Relaxed structures from a DFT study of interstitial Mg at the threading edge (a-type) dislocation in GaN (P63mc)

They can include metastable forms and reference structures, such as a clean host or a free molecule. Learned potentials proposed many of the starting structures, and made any amorphous part.

The defect in the dipole's cell (Ga340MgN340), relaxed in r2SCAN:
681
Lattice="27.1075 0 -0.0001 1.6682 27.6389 -0.0003 0 0 10.3674" pbc="T T T"
Ga 19.443 0.176 0.007
Ga 16.039 0.346 0.012
Ga 12.646 0.545 0.007
Ga 9.264 0.706 0.002
Ga 17.814 2.946 0.002
Ga 14.455 3.106 0.003
Ga 11.049 3.316 0
Ga 18.039 8.44 0.002
Ga 14.956 8.58 0.002
Ga 19.644 11.187 0.005
Ga 16.613 11.33 0.006
Ga 13.622 11.532 0.001
Ga 21.189 13.924 0.005
Ga 18.179 14.076 0.013
Ga 15.196 14.29 0.009
Ga 12.218 14.509 0.003
Ga 19.734 16.783 0.018
Ga 16.769 17.049 0.024
Ga 13.771 17.244 0.013
Ga 10.726 17.373 0.003
Ga 18.435 19.786 0.05
Ga 15.408 19.975 0.027
Ga 12.324 20.109 0.011
Ga 17.295 22.649 0.019
Ga 14.065 22.806 0.014
Ga 10.838 22.898 0.003
Ga 22.805 25.018 0.007
Ga 19.271 25.234 0.021
Ga 15.886 25.423 0.017
Ga 9.243 25.641 -0.001
Ga 12.547 25.58 0.007
Ga 21.345 19.335 0.163
Ga 20.452 22.522 0.169
N 24.146 19.383 1.792
N 25.196 22.606 1.809
N 21.16 8.382 1.948
N 24.294 8.405 1.943
N 27.408 8.522 1.938
N 14.95 8.596 1.95
N 3.341 8.739 1.931
N 11.937 8.81 1.936
N 6.167 9.148 1.886
N 9.123 9.197 1.883
N 19.647 11.201 1.946
N 22.708 11.165 1.937
N 25.763 11.25 1.929
N 16.621 11.352 1.949
N 1.664 11.454 1.925
N 13.63 11.556 1.943
N 4.594 11.774 1.915
N 10.697 11.831 1.921
N 7.64 11.924 1.912
N 21.186 13.942 1.937
N 24.218 13.969 1.918
N 27.216 14.167 1.915
N 3.068 14.459 1.918
N 12.235 14.532 1.94
N 6.106 14.626 1.922
N 9.187 14.648 1.929
N 22.693 16.655 1.906
N 19.749 16.838 1.948
N 25.696 16.845 1.895
N 1.533 17.169 1.909
N 4.569 17.345 1.921
N 7.649 17.415 1.932
N 10.734 17.386 1.943
N 27.035 19.886 1.885
N 2.977 20.056 1.913
N 6.08 20.153 1.931
N 9.206 20.174 1.944
N 28.301 22.702 1.909
N 4.399 22.836 1.931
N 7.618 22.904 1.946
N 26.313 25.272 1.945
N 2.592 25.431 1.94
N 19.439 0.141 1.976
N 22.791 0.153 1.963
N 16.045 0.307 1.976
N 26.219 0.338 1.953
N 2.516 0.516 1.955
N 12.648 0.514 1.972
N 5.909 0.683 1.965
N 9.265 0.687 1.971
N 17.814 2.921 1.967
N 21.122 2.869 1.961
N 24.443 2.913 1.958
N 0.719 3.065 1.956
N 14.455 3.076 1.968
N 4.136 3.258 1.962
N 11.05 3.283 1.97
N 7.596 3.461 1.979
N 19.515 5.627 1.958
N 22.764 5.614 1.954
N 16.255 5.718 1.962
N 26.039 5.682 1.953
N 2.263 5.84 1.956
N 12.943 5.888 1.964
N 5.682 6.11 1.969
N 9.529 6.165 1.972
N 18.037 8.448 1.952
N 18.193 14.106 1.951
N 15.211 14.315 1.951
N 16.782 17.073 1.964
N 13.784 17.265 1.953
N 21.347 19.617 2.041
N 18.425 19.808 1.979
N 15.403 19.994 1.967
N 12.323 20.118 1.955
N 17.277 22.643 1.97
N 14.053 22.801 1.967
N 10.836 22.892 1.957
N 22.787 24.973 1.981
N 19.288 25.172 1.987
N 15.886 25.396 1.978
N 5.936 25.575 1.95
N 9.243 25.625 1.96
N 12.547 25.562 1.969
N 20.602 22.385 2.089
Mg 23.94 21.234 2.307
Ga 25.687 18.67 2.533
Ga 26.764 21.718 2.534
Ga 19.461 2.003 2.595
Ga 22.786 2.009 2.588
Ga 16.101 2.152 2.599
Ga 26.169 2.166 2.586
Ga 2.465 2.348 2.589
Ga 12.709 2.355 2.599
Ga 5.894 2.536 2.595
Ga 9.293 2.545 2.599
Ga 21.136 4.715 2.591
Ga 17.865 4.768 2.594
Ga 24.415 4.756 2.587
Ga 0.633 4.894 2.587
Ga 14.556 4.915 2.594
Ga 4.025 5.088 2.594
Ga 11.171 5.121 2.597
Ga 7.584 5.322 2.633
Ga 19.578 7.469 2.594
Ga 22.735 7.455 2.59
Ga 25.891 7.52 2.587
Ga 16.441 7.558 2.596
Ga 1.908 7.661 2.588
Ga 13.349 7.71 2.596
Ga 4.938 7.871 2.59
Ga 10.348 7.92 2.592
Ga 21.17 10.216 2.594
Ga 24.262 10.239 2.587
Ga 18.091 10.285 2.599
Ga 15.057 10.438 2.597
Ga 27.33 10.358 2.583
Ga 3.235 10.575 2.58
Ga 12.065 10.648 2.59
Ga 6.152 10.942 2.582
Ga 9.148 10.979 2.584
Ga 19.65 13.025 2.601
Ga 22.713 12.987 2.587
Ga 25.771 13.077 2.576
Ga 16.639 13.19 2.601
Ga 1.67 13.29 2.573
Ga 13.653 13.397 2.596
Ga 4.628 13.587 2.579
Ga 10.681 13.638 2.591
Ga 7.65 13.72 2.584
Ga 21.185 15.745 2.604
Ga 24.249 15.78 2.565
Ga 18.195 15.933 2.613
Ga 27.249 15.994 2.562
Ga 15.22 16.155 2.606
Ga 3.096 16.287 2.57
Ga 6.123 16.442 2.58
Ga 12.224 16.356 2.598
Ga 9.183 16.464 2.589
Ga 22.759 18.427 2.589
Ga 19.784 18.637 2.645
Ga 16.843 18.909 2.625
Ga 1.5 19.008 2.551
Ga 13.822 19.097 2.607
Ga 4.549 19.172 2.572
Ga 7.645 19.24 2.584
Ga 10.747 19.213 2.595
Ga 18.755 21.607 2.649
Ga 15.603 21.819 2.613
Ga 2.826 21.881 2.559
Ga 12.414 21.948 2.598
Ga 6.022 21.982 2.575
Ga 9.22 22.005 2.587
Ga 20.961 24.242 2.645
Ga 24.671 24.289 2.559
Ga 17.512 24.462 2.62
Ga 28.056 24.516 2.555
Ga 14.169 24.633 2.603
Ga 4.297 24.663 2.572
Ga 7.598 24.739 2.583
Ga 10.877 24.728 2.593
Ga 22.789 26.873 2.591
Ga 19.369 27.024 2.605
Ga 26.222 27.08 2.583
Ga 15.964 27.232 2.603
Ga 2.522 27.256 2.58
Ga 5.91 27.413 2.584
Ga 12.588 27.406 2.597
Ga 9.253 27.47 2.591
Ga 7.658 8.439 2.713
Ga 21.551 21.148 3.401
N 23.53 21.3 4.255
N 26.166 2.19 4.548
N 21.137 4.727 4.549
N 24.414 4.773 4.545
N 0.627 4.916 4.545
N 19.581 7.467 4.542
N 22.734 7.455 4.538
N 25.884 7.52 4.532
N 16.451 7.551 4.541
N 1.891 7.654 4.526
N 13.371 7.695 4.534
N 4.908 7.848 4.518
N 10.387 7.89 4.519
N 7.665 8.146 4.507
N 21.168 10.207 4.535
N 24.264 10.231 4.528
N 18.086 10.271 4.54
N 27.336 10.345 4.522
N 15.051 10.416 4.538
N 3.244 10.558 4.519
N 12.058 10.627 4.529
N 6.169 10.897 4.5
N 9.137 10.938 4.5
N 19.639 13.008 4.538
N 22.713 12.976 4.524
N 25.779 13.066 4.513
N 16.621 13.162 4.541
N 1.682 13.276 4.514
N 13.637 13.372 4.538
N 4.645 13.562 4.51
N 10.667 13.614 4.522
N 7.653 13.699 4.512
N 21.167 15.732 4.531
N 24.237 15.774 4.496
N 18.166 15.897 4.548
N 27.24 15.996 4.501
N 15.202 16.13 4.548
N 3.105 16.266 4.508
N 12.21 16.336 4.537
N 6.127 16.427 4.517
N 9.178 16.448 4.526
N 22.653 18.438 4.495
N 25.617 18.698 4.469
N 1.483 18.989 4.493
N 4.542 19.162 4.516
N 7.641 19.233 4.529
N 10.74 19.203 4.54
N 26.662 21.697 4.5
N 2.791 21.882 4.518
N 6.01 21.986 4.532
N 9.215 22.007 4.543
N 24.6 24.319 4.532
N 28.038 24.532 4.522
N 4.29 24.681 4.535
N 7.597 24.753 4.545
N 26.209 27.093 4.549
N 2.518 27.284 4.543
N 5.911 27.438 4.55
N 19.457 2.023 4.559
N 22.788 2.028 4.553
N 16.101 2.176 4.561
N 2.464 2.38 4.551
N 12.709 2.384 4.563
N 5.896 2.559 4.564
N 9.292 2.566 4.568
N 17.867 4.782 4.552
N 14.563 4.932 4.554
N 4.021 5.116 4.555
N 11.177 5.144 4.561
N 7.591 5.331 4.591
N 19.713 18.584 4.552
N 16.818 18.885 4.564
N 13.809 19.081 4.551
N 18.709 21.607 4.589
N 15.587 21.819 4.571
N 12.408 21.949 4.555
N 20.953 24.205 4.598
N 17.513 24.479 4.585
N 14.17 24.65 4.567
N 10.877 24.742 4.555
N 22.774 26.893 4.565
N 19.368 27.041 4.57
N 15.963 27.262 4.567
N 12.587 27.429 4.563
N 9.253 27.49 4.557
Ga 25.667 16.884 5.14
Ga 24.031 19.615 5.067
Ga 26.988 19.865 5.121
Ga 24.854 22.451 5.054
Ga 28.215 22.695 5.139
Ga 19.435 0.17 5.188
Ga 22.794 0.175 5.178
Ga 16.041 0.34 5.195
Ga 26.21 0.355 5.176
Ga 2.512 0.544 5.176
Ga 12.644 0.547 5.192
Ga 5.907 0.703 5.181
Ga 9.262 0.708 5.186
Ga 17.813 2.944 5.185
Ga 21.125 2.887 5.181
Ga 24.446 2.936 5.177
Ga 0.715 3.091 5.177
Ga 14.455 3.104 5.186
Ga 4.134 3.29 5.178
Ga 11.048 3.317 5.184
Ga 7.595 3.471 5.183
Ga 19.518 5.635 5.181
Ga 22.765 5.623 5.178
Ga 16.259 5.726 5.181
Ga 26.035 5.695 5.173
Ga 2.254 5.854 5.17
Ga 12.949 5.897 5.174
Ga 5.682 6.135 5.167
Ga 9.523 6.197 5.167
Ga 18.039 8.439 5.186
Ga 21.161 8.378 5.183
Ga 24.294 8.402 5.178
Ga 27.405 8.514 5.175
Ga 14.955 8.578 5.186
Ga 3.334 8.722 5.175
Ga 11.947 8.787 5.181
Ga 6.202 9.093 5.157
Ga 9.097 9.142 5.155
Ga 19.644 11.186 5.189
Ga 22.712 11.156 5.181
Ga 25.77 11.242 5.173
Ga 16.611 11.327 5.19
Ga 1.672 11.442 5.169
Ga 13.62 11.53 5.185
Ga 4.615 11.748 5.167
Ga 10.679 11.802 5.176
Ga 7.642 11.9 5.169
Ga 21.185 13.927 5.19
Ga 24.226 13.967 5.169
Ga 18.174 14.071 5.197
Ga 27.223 14.169 5.162
Ga 15.193 14.287 5.193
Ga 3.084 14.439 5.164
Ga 12.216 14.508 5.186
Ga 6.113 14.61 5.171
Ga 9.179 14.632 5.178
Ga 22.698 16.666 5.181
Ga 19.718 16.784 5.223
Ga 16.76 17.042 5.206
Ga 1.534 17.155 5.152
Ga 13.765 17.243 5.197
Ga 4.569 17.332 5.166
Ga 7.644 17.405 5.176
Ga 10.723 17.372 5.186
Ga 18.386 19.781 5.239
Ga 2.95 20.046 5.155
Ga 15.383 19.98 5.211
Ga 6.067 20.149 5.171
Ga 12.312 20.11 5.195
Ga 9.197 20.17 5.183
Ga 17.238 22.653 5.241
Ga 4.369 22.841 5.163
Ga 14.038 22.81 5.202
Ga 7.606 22.912 5.177
Ga 10.827 22.9 5.188
Ga 22.771 25.01 5.191
Ga 19.282 25.201 5.225
Ga 26.277 25.245 5.16
Ga 2.575 25.447 5.164
Ga 15.88 25.428 5.203
Ga 5.929 25.592 5.173
Ga 9.239 25.642 5.183
Ga 12.542 25.583 5.192
Ga 21.234 19.464 5.294
Ga 20.439 22.365 5.303
N 24.089 19.567 7.019
N 22.785 0.144 7.148
N 26.206 0.317 7.138
N 2.511 0.51 7.139
N 5.907 0.681 7.149
N 21.124 2.869 7.145
N 24.442 2.91 7.141
N 0.715 3.058 7.14
N 4.134 3.256 7.146
N 19.516 5.627 7.142
N 22.765 5.614 7.138
N 16.254 5.719 7.146
N 26.038 5.681 7.137
N 2.261 5.838 7.14
N 12.941 5.889 7.148
N 18.037 8.449 7.135
N 21.161 8.383 7.132
N 24.294 8.406 7.126
N 27.407 8.523 7.122
N 14.949 8.595 7.134
N 3.339 8.74 7.114
N 11.936 8.811 7.12
N 6.166 9.149 7.07
N 9.122 9.197 7.066
N 19.648 11.202 7.13
N 22.709 11.167 7.121
N 16.619 11.35 7.133
N 25.762 11.252 7.112
N 1.66 11.46 7.11
N 13.629 11.555 7.127
N 4.593 11.775 7.098
N 10.696 11.831 7.105
N 7.639 11.925 7.096
N 21.188 13.946 7.121
N 24.218 13.974 7.102
N 18.187 14.1 7.136
N 27.207 14.184 7.1
N 15.209 14.314 7.135
N 3.065 14.461 7.102
N 12.232 14.532 7.123
N 6.103 14.627 7.106
N 9.185 14.648 7.113
N 22.707 16.668 7.097
N 25.667 16.883 7.071
N 16.774 17.074 7.148
N 1.525 17.173 7.092
N 4.563 17.346 7.105
N 13.778 17.265 7.137
N 7.645 17.415 7.116
N 10.731 17.386 7.126
N 21.298 19.56 7.132
N 27.018 19.876 7.058
N 2.962 20.055 7.096
N 12.319 20.118 7.139
N 6.072 20.153 7.115
N 9.202 20.174 7.128
N 24.916 22.458 7.054
N 28.236 22.69 7.091
N 4.376 22.831 7.116
N 7.61 22.903 7.13
N 10.833 22.892 7.142
N 26.275 25.211 7.123
N 2.578 25.418 7.125
N 5.93 25.571 7.134
N 9.241 25.624 7.144
N 19.436 0.15 7.157
N 16.038 0.32 7.159
N 12.646 0.515 7.156
N 9.263 0.687 7.155
N 17.813 2.924 7.151
N 14.452 3.081 7.151
N 11.048 3.284 7.154
N 7.594 3.461 7.163
N 5.68 6.11 7.153
N 9.528 6.165 7.155
N 19.731 16.827 7.152
N 18.409 19.817 7.175
N 15.394 19.992 7.152
N 20.491 22.45 7.154
N 17.284 22.628 7.193
N 14.053 22.798 7.157
N 22.761 24.978 7.166
N 19.272 25.207 7.185
N 15.884 25.397 7.163
N 12.546 25.562 7.153
Ga 24.245 15.786 7.75
Ga 27.229 16.017 7.741
Ga 22.671 18.474 7.713
Ga 25.648 18.703 7.693
Ga 1.485 19.008 7.737
Ga 26.696 21.683 7.692
Ga 2.794 21.878 7.739
Ga 24.6 24.275 7.731
Ga 28.039 24.503 7.746
Ga 19.461 2.007 7.777
Ga 22.786 2.003 7.771
Ga 16.098 2.159 7.781
Ga 26.163 2.153 7.769
Ga 2.462 2.344 7.772
Ga 12.708 2.356 7.783
Ga 5.893 2.535 7.779
Ga 9.292 2.545 7.783
Ga 21.137 4.715 7.774
Ga 17.865 4.77 7.777
Ga 24.415 4.754 7.77
Ga 0.631 4.89 7.77
Ga 14.555 4.917 7.778
Ga 4.024 5.086 7.777
Ga 11.171 5.121 7.781
Ga 7.584 5.321 7.817
Ga 19.579 7.469 7.778
Ga 22.736 7.455 7.774
Ga 25.891 7.519 7.771
Ga 16.441 7.559 7.78
Ga 1.907 7.66 7.771
Ga 13.348 7.71 7.78
Ga 4.937 7.871 7.773
Ga 10.347 7.92 7.775
Ga 21.171 10.217 7.777
Ga 24.262 10.24 7.77
Ga 18.091 10.286 7.782
Ga 15.055 10.437 7.781
Ga 27.329 10.36 7.766
Ga 3.232 10.578 7.763
Ga 12.063 10.648 7.773
Ga 6.15 10.942 7.766
Ga 9.147 10.979 7.768
Ga 19.651 13.028 7.783
Ga 22.714 12.99 7.769
Ga 25.769 13.08 7.758
Ga 16.636 13.187 7.785
Ga 1.663 13.298 7.756
Ga 13.651 13.396 7.779
Ga 4.625 13.588 7.762
Ga 10.679 13.638 7.774
Ga 7.648 13.721 7.768
Ga 21.187 15.757 7.777
Ga 18.186 15.93 7.793
Ga 15.217 16.156 7.788
Ga 3.089 16.288 7.753
Ga 6.119 16.443 7.764
Ga 12.221 16.356 7.781
Ga 9.18 16.464 7.773
Ga 19.814 18.672 7.797
Ga 16.847 18.915 7.803
Ga 13.82 19.097 7.79
Ga 4.54 19.174 7.754
Ga 7.64 19.241 7.767
Ga 10.744 19.213 7.778
Ga 18.898 21.62 7.788
Ga 15.62 21.817 7.793
Ga 12.415 21.948 7.782
Ga 6.01 21.982 7.758
Ga 9.216 22.004 7.771
Ga 20.936 24.164 7.778
Ga 17.522 24.456 7.788
Ga 14.172 24.631 7.785
Ga 4.29 24.66 7.756
Ga 7.595 24.737 7.767
Ga 10.876 24.728 7.777
Ga 22.773 26.869 7.772
Ga 19.364 27.036 7.782
Ga 26.206 27.047 7.76
Ga 2.516 27.247 7.763
Ga 15.965 27.232 7.785
Ga 5.908 27.41 7.768
Ga 12.588 27.405 7.781
Ga 9.252 27.469 7.775
Ga 7.657 8.439 7.897
Ga 23.706 21.213 7.866
N 22.696 18.418 9.649
N 25.677 18.669 9.617
N 26.705 21.684 9.645
N 19.459 2.026 9.744
N 22.789 2.03 9.736
N 16.1 2.18 9.745
N 26.166 2.192 9.729
N 2.465 2.38 9.734
N 12.71 2.382 9.747
N 5.896 2.559 9.747
N 21.137 4.728 9.733
N 17.867 4.783 9.736
N 24.414 4.774 9.729
N 0.628 4.917 9.728
N 14.563 4.933 9.738
N 4.021 5.115 9.739
N 11.178 5.144 9.744
N 19.581 7.468 9.725
N 22.734 7.456 9.721
N 25.885 7.519 9.716
N 16.451 7.552 9.725
N 1.892 7.653 9.709
N 13.372 7.696 9.718
N 4.909 7.848 9.701
N 10.388 7.891 9.703
N 7.665 8.146 9.691
N 21.169 10.208 9.719
N 24.265 10.23 9.711
N 18.087 10.272 9.724
N 27.338 10.343 9.706
N 15.052 10.418 9.723
N 3.247 10.557 9.702
N 12.06 10.628 9.713
N 6.171 10.896 9.683
N 9.138 10.938 9.684
N 19.641 13.011 9.721
N 22.716 12.975 9.708
N 25.785 13.06 9.696
N 16.625 13.168 9.726
N 1.688 13.272 9.695
N 13.64 13.375 9.722
N 4.648 13.561 9.694
N 10.669 13.615 9.706
N 7.655 13.699 9.695
N 21.18 15.729 9.709
N 24.261 15.763 9.682
N 18.177 15.91 9.732
N 27.256 15.986 9.678
N 15.211 16.136 9.732
N 3.112 16.264 9.691
N 12.215 16.338 9.721
N 6.132 16.427 9.7
N 9.182 16.449 9.71
N 1.501 18.987 9.679
N 13.829 19.083 9.737
N 4.551 19.162 9.698
N 7.647 19.233 9.712
N 10.75 19.204 9.724
N 23.564 21.288 9.742
N 2.803 21.882 9.696
N 12.428 21.948 9.74
N 6.017 21.986 9.714
N 9.224 22.007 9.727
N 24.61 24.331 9.694
N 28.04 24.532 9.711
N 4.293 24.682 9.719
N 10.881 24.74 9.739
N 7.6 24.753 9.729
N 22.777 26.895 9.749
N 26.213 27.097 9.724
N 2.519 27.285 9.725
N 5.912 27.438 9.733
N 12.589 27.426 9.747
N 9.255 27.489 9.74
N 9.293 2.565 9.752
N 7.591 5.331 9.774
N 19.797 18.633 9.755
N 16.862 18.897 9.75
N 18.903 21.611 9.796
N 15.64 21.812 9.757
N 20.971 24.208 9.787
N 17.529 24.477 9.763
N 14.18 24.645 9.75
N 19.372 27.058 9.755
N 15.968 27.258 9.751
Ga 6.203 9.093 10.341
Ga 9.097 9.142 10.339
Ga 27.23 14.161 10.344
Ga 3.087 14.438 10.348
Ga 25.694 16.868 10.332
Ga 1.543 17.151 10.336
Ga 4.574 17.332 10.349
Ga 24.112 19.509 10.289
Ga 27.012 19.862 10.311
Ga 2.963 20.047 10.339
Ga 24.995 22.502 10.28
Ga 28.236 22.694 10.323
Ga 4.378 22.842 10.346
Ga 2.58 25.449 10.349
Ga 22.799 0.179 10.359
Ga 26.213 0.359 10.357
Ga 2.514 0.545 10.359
Ga 5.908 0.703 10.364
Ga 21.126 2.889 10.365
Ga 24.447 2.937 10.36
Ga 0.716 3.092 10.359
Ga 4.135 3.29 10.361
Ga 7.595 3.471 10.366
Ga 19.518 5.636 10.365
Ga 22.765 5.624 10.362
Ga 16.26 5.727 10.364
Ga 26.036 5.695 10.357
Ga 2.255 5.854 10.353
Ga 12.949 5.898 10.358
Ga 5.683 6.135 10.351
Ga 9.523 6.197 10.351
Ga 21.161 8.378 10.366
Ga 24.294 8.401 10.361
Ga 27.406 8.513 10.359
Ga 3.335 8.721 10.358
Ga 11.947 8.788 10.365
Ga 22.713 11.154 10.364
Ga 25.773 11.238 10.357
Ga 1.674 11.439 10.352
Ga 4.616 11.747 10.351
Ga 10.68 11.803 10.359
Ga 7.642 11.9 10.353
Ga 24.234 13.956 10.354
Ga 6.115 14.61 10.354
Ga 9.181 14.632 10.361
Ga 22.721 16.638 10.354
Ga 7.648 17.405 10.36
Ga 6.074 20.149 10.354
Ga 9.204 20.17 10.366
Ga 7.613 22.911 10.359
Ga 26.285 25.26 10.351
Ga 5.932 25.593 10.357
